Relaxed structures: F-43m YPtSb(100) on P4/nmm BaHfN2(001)

4 cells of YPtSb(100) on 5 of BaHfN2(001), with [01-1] along [120]; the film is strained by −0.7% and −0.7% in the plane and +0.8% along its normal. The learned potential PET-MAD placed the film on the substrate, for up to three pairs of terminations. DFT then relaxed up to 6 Å on each side of the interface, with the rest of the substrate held and the rest of the film rigid, and the same atoms of each slab alone.

The interface (30 Ba, 30 Hf, 60 N, 28 Pt, 28 Sb and 28 Y atoms), relaxed in r2SCAN+rVV10:
204
Lattice="4.1228 8.2456 0 -8.2456 4.1228 0 0 0 60.48" pbc="T T F"
Ba 0.004 2.057 6.578
Ba -4.119 6.18 6.578
Ba 0.004 6.18 6.578
Ba -4.119 10.303 6.578
Ba 0.004 10.303 6.578
N -6.191 4.116 6.926
N -2.068 4.116 6.926
N 2.055 4.116 6.926
N -2.068 8.239 6.926
N 2.055 8.239 6.926
Hf -6.185 4.12 8.89
Hf -2.062 4.12 8.89
Hf 2.061 4.12 8.89
Hf -2.062 8.243 8.89
Hf 2.061 8.243 8.89
N -2.06 2.059 9.612
N -4.123 4.122 9.61
N 0 4.122 9.61
N -6.183 6.182 9.612
N -2.06 6.182 9.612
N 2.063 6.182 9.612
N -4.123 8.244 9.61
N 0 8.244 9.61
N 4.123 8.244 9.61
N -2.06 10.305 9.612
Hf -4.122 2.061 10.322
Hf 0.001 2.061 10.322
Hf -4.122 6.184 10.322
Hf 0.001 6.184 10.322
Hf -4.122 10.306 10.322
N -4.123 2.061 12.3
N 0 2.061 12.3
N -4.123 6.184 12.3
N 0 6.184 12.3
N -4.123 10.307 12.3
Ba -6.184 4.123 12.518
Ba -2.061 4.123 12.518
Ba 2.061 4.123 12.518
Ba -2.061 8.246 12.518
Ba 2.061 8.246 12.518
Ba -4.123 2.061 15.05
Ba 0 2.061 15.05
Ba -4.123 6.184 15.05
Ba 0 6.184 15.05
Ba -4.123 10.307 15.05
N -6.184 4.123 15.267
N -2.061 4.123 15.267
N 2.061 4.123 15.267
N -2.061 8.246 15.267
N 2.061 8.246 15.267
Hf -6.184 4.123 17.247
Hf -2.061 4.123 17.247
Hf 2.061 4.123 17.247
Hf -2.061 8.246 17.247
Hf 2.061 8.246 17.247
N 0 0 17.962
N -2.061 2.061 17.962
N -4.123 4.123 17.962
N 0 4.123 17.962
N -6.184 6.184 17.962
N -2.061 6.184 17.962
N 2.061 6.184 17.962
N -4.123 8.246 17.962
N 0 8.246 17.962
N -2.061 10.307 17.962
Hf -4.123 2.061 18.676
Hf 0 2.061 18.676
Hf -4.123 6.184 18.676
Hf 0 6.184 18.676
Hf -4.123 10.307 18.676
N -4.123 2.061 20.656
N 0 2.061 20.656
N -4.123 6.184 20.656
N 0 6.184 20.656
N -4.123 10.307 20.656
Ba -6.184 4.123 20.874
Ba -2.061 4.123 20.874
Ba 2.061 4.123 20.874
Ba -2.061 8.246 20.874
Ba 2.061 8.246 20.874
Ba -4.123 2.061 23.406
Ba 0 2.061 23.406
Ba -4.123 6.184 23.406
Ba 0 6.184 23.406
Ba -4.123 10.307 23.406
N -6.184 4.123 23.623
N -2.061 4.123 23.623
N 2.061 4.123 23.623
N -2.061 8.246 23.623
N 2.061 8.246 23.623
Hf -6.182 4.126 25.597
Hf -2.07 4.142 25.599
Hf 2.064 4.139 25.598
Hf -2.063 8.244 25.597
Hf 2.069 8.234 25.6
N -2.062 2.065 26.227
N -8.242 4.121 26.331
N -4.125 4.134 26.339
N -0.004 4.176 26.288
N -6.183 6.201 26.284
N -2.054 6.199 26.349
N 0.003 8.208 26.29
N -4.122 8.256 26.297
N -2.058 10.304 26.297
N 2.052 6.183 26.37
Hf -0.011 2.106 26.971
Hf -4.128 6.209 27.038
Hf -4.113 10.302 27.047
Hf 0.016 10.274 26.986
Hf -0.006 6.194 27.087
N -0.057 2.139 28.909
N 0.065 10.262 28.928
N -4.178 6.224 28.999
N -4.061 10.317 29.012
Ba -6.15 4.13 29.135
N -0.04 6.204 29.102
Ba 2.045 4.107 29.315
Ba -2.073 8.266 29.318
Ba -2.309 4.007 29.358
Ba 2.368 8.36 29.357
Pt 0.073 6.226 31.12
Pt -6.233 4.284 32.109
Sb -0.215 1.235 32.822
Sb -3.999 3.207 32.832
Sb 1.969 5.306 32.834
Y -5.003 6.54 32.836
Sb -2.025 7.354 32.826
Y 0.953 8.389 32.849
Y -3.294 10.235 32.795
Y -1.03 4.281 32.886
Pt 1.029 3.251 34.529
Pt -3.095 5.316 34.545
Pt 3.026 7.353 34.513
Pt -1.088 9.431 34.515
Y -0.033 1.175 36.133
Y -4.161 3.251 36.137
Sb -5.181 6.338 36.132
Sb 0.994 8.408 36.148
Sb -3.134 10.466 36.116
Sb -1.057 4.27 36.162
Y 2.023 5.304 36.153
Y -2.089 7.383 36.151
Pt -2.095 2.218 37.788
Pt -6.218 4.28 37.788
Pt -0.033 6.341 37.788
Pt -4.156 8.402 37.788
Sb -0.036 1.188 39.441
Sb -4.159 3.249 39.441
Y -1.066 4.279 39.441
Sb 2.026 5.311 39.441
Y -5.189 6.341 39.441
Sb -2.097 7.372 39.441
Y 0.995 8.402 39.441
Y -3.127 10.464 39.441
Pt 0.997 3.249 41.097
Pt -3.125 5.31 41.097
Pt 3.059 7.372 41.097
Pt -1.064 9.433 41.097
Y -0.035 1.188 42.751
Y -4.158 3.249 42.751
Sb -1.066 4.28 42.75
Y 2.026 5.31 42.751
Sb -5.189 6.341 42.75
Y -2.097 7.372 42.751
Sb 0.995 8.403 42.75
Sb -3.128 10.464 42.75
Pt -2.095 2.218 44.406
Pt -6.218 4.28 44.406
Pt -0.033 6.341 44.406
Pt -4.156 8.402 44.406
Sb -0.036 1.188 46.06
Sb -4.159 3.249 46.06
Y -1.066 4.279 46.06
Sb 2.026 5.311 46.06
Y -5.189 6.341 46.06
Sb -2.097 7.372 46.06
Y 0.995 8.402 46.06
Y -3.127 10.464 46.06
Pt 0.997 3.249 47.716
Pt -3.125 5.31 47.716
Pt 3.059 7.372 47.716
Pt -1.064 9.433 47.716
Y -0.032 1.189 49.347
Y -4.157 3.248 49.347
Y 2.027 5.309 49.347
Sb -5.188 6.342 49.35
Y -2.094 7.373 49.347
Sb 0.996 8.403 49.35
Sb -1.064 4.279 49.35
Sb -3.125 10.463 49.35
Pt -2.095 2.217 51.001
Pt -6.218 4.279 51.003
Pt -0.034 6.34 51.003
Pt -4.157 8.401 51.001
Y -0.97 4.231 52.635
Y -5.288 6.39 52.639
Y 0.896 8.452 52.639
Y -3.031 10.415 52.635
Sb -0.007 1.246 52.692
Sb -4.19 3.185 52.691
Sb 1.994 5.246 52.691
Sb -2.068 7.431 52.692
Pt -3.131 5.307 53.814
Pt 3.053 7.369 53.814

The strained slab of F-43m YPtSb(100) alone (28 Pt, 28 Sb and 28 Y atoms), relaxed in r2SCAN+rVV10:
84
Lattice="4.1228 8.2456 0 -8.2456 4.1228 0 0 0 35.84" pbc="T T F"
Pt -6.215 4.338 6.887
Pt -0.031 6.4 6.887
Sb -0.098 1.28 7.971
Sb -4.085 3.273 7.97
Y -1.117 4.224 8.031
Sb 2.099 5.334 7.97
Y -5.127 6.513 8.031
Sb -2.159 7.464 7.971
Y 1.058 8.575 8.031
Y -3.179 10.408 8.031
Pt 1 3.307 9.695
Pt -3.123 5.368 9.695
Pt 3.061 7.43 9.695
Pt -1.062 9.491 9.695
Y -0.024 1.242 11.306
Y -4.16 3.31 11.305
Sb -1.064 4.332 11.31
Y 2.024 5.371 11.305
Sb -5.182 6.403 11.31
Y -2.086 7.426 11.306
Sb 1.002 8.464 11.31
Sb -3.126 10.516 11.31
Pt -2.093 2.274 12.956
Pt -6.216 4.336 12.956
Pt -0.031 6.397 12.956
Pt -4.154 8.458 12.956
Sb -0.034 1.244 14.609
Sb -4.157 3.305 14.609
Y -1.064 4.335 14.609
Sb 2.027 5.367 14.609
Y -5.187 6.397 14.609
Sb -2.095 7.428 14.609
Y 0.997 8.458 14.609
Y -3.126 10.52 14.609
Pt 0.999 3.305 16.265
Pt -3.124 5.366 16.265
Pt 3.061 7.428 16.265
Pt -1.062 9.489 16.265
Y -0.034 1.243 17.919
Y -4.156 3.305 17.919
Sb -1.065 4.336 17.919
Y 2.028 5.366 17.919
Sb -5.187 6.397 17.919
Y -2.095 7.428 17.919
Sb 0.997 8.459 17.919
Sb -3.126 10.52 17.919
Pt -2.093 2.274 19.575
Pt -6.216 4.336 19.575
Pt -0.031 6.397 19.575
Pt -4.154 8.458 19.575
Sb -0.034 1.244 21.228
Sb -4.157 3.305 21.228
Y -1.064 4.335 21.228
Sb 2.027 5.367 21.228
Y -5.187 6.397 21.228
Sb -2.095 7.428 21.228
Y 0.997 8.458 21.228
Y -3.126 10.52 21.228
Pt 0.999 3.305 22.884
Pt -3.124 5.366 22.884
Pt 3.061 7.428 22.884
Pt -1.062 9.489 22.884
Y -0.031 1.244 24.515
Y -4.155 3.304 24.516
Sb -1.062 4.335 24.518
Y 2.029 5.365 24.516
Sb -5.186 6.398 24.518
Y -2.092 7.429 24.515
Sb 0.998 8.459 24.518
Sb -3.123 10.519 24.518
Pt -2.094 2.273 26.169
Pt -6.216 4.335 26.171
Pt -0.032 6.396 26.171
Pt -4.155 8.457 26.169
Y -0.968 4.287 27.803
Y -5.286 6.446 27.807
Y 0.898 8.508 27.807
Y -3.029 10.471 27.803
Sb -0.005 1.302 27.86
Sb -4.188 3.241 27.859
Sb 1.996 5.302 27.859
Sb -2.066 7.486 27.86
Pt -3.129 5.363 28.983
Pt 3.055 7.424 28.983
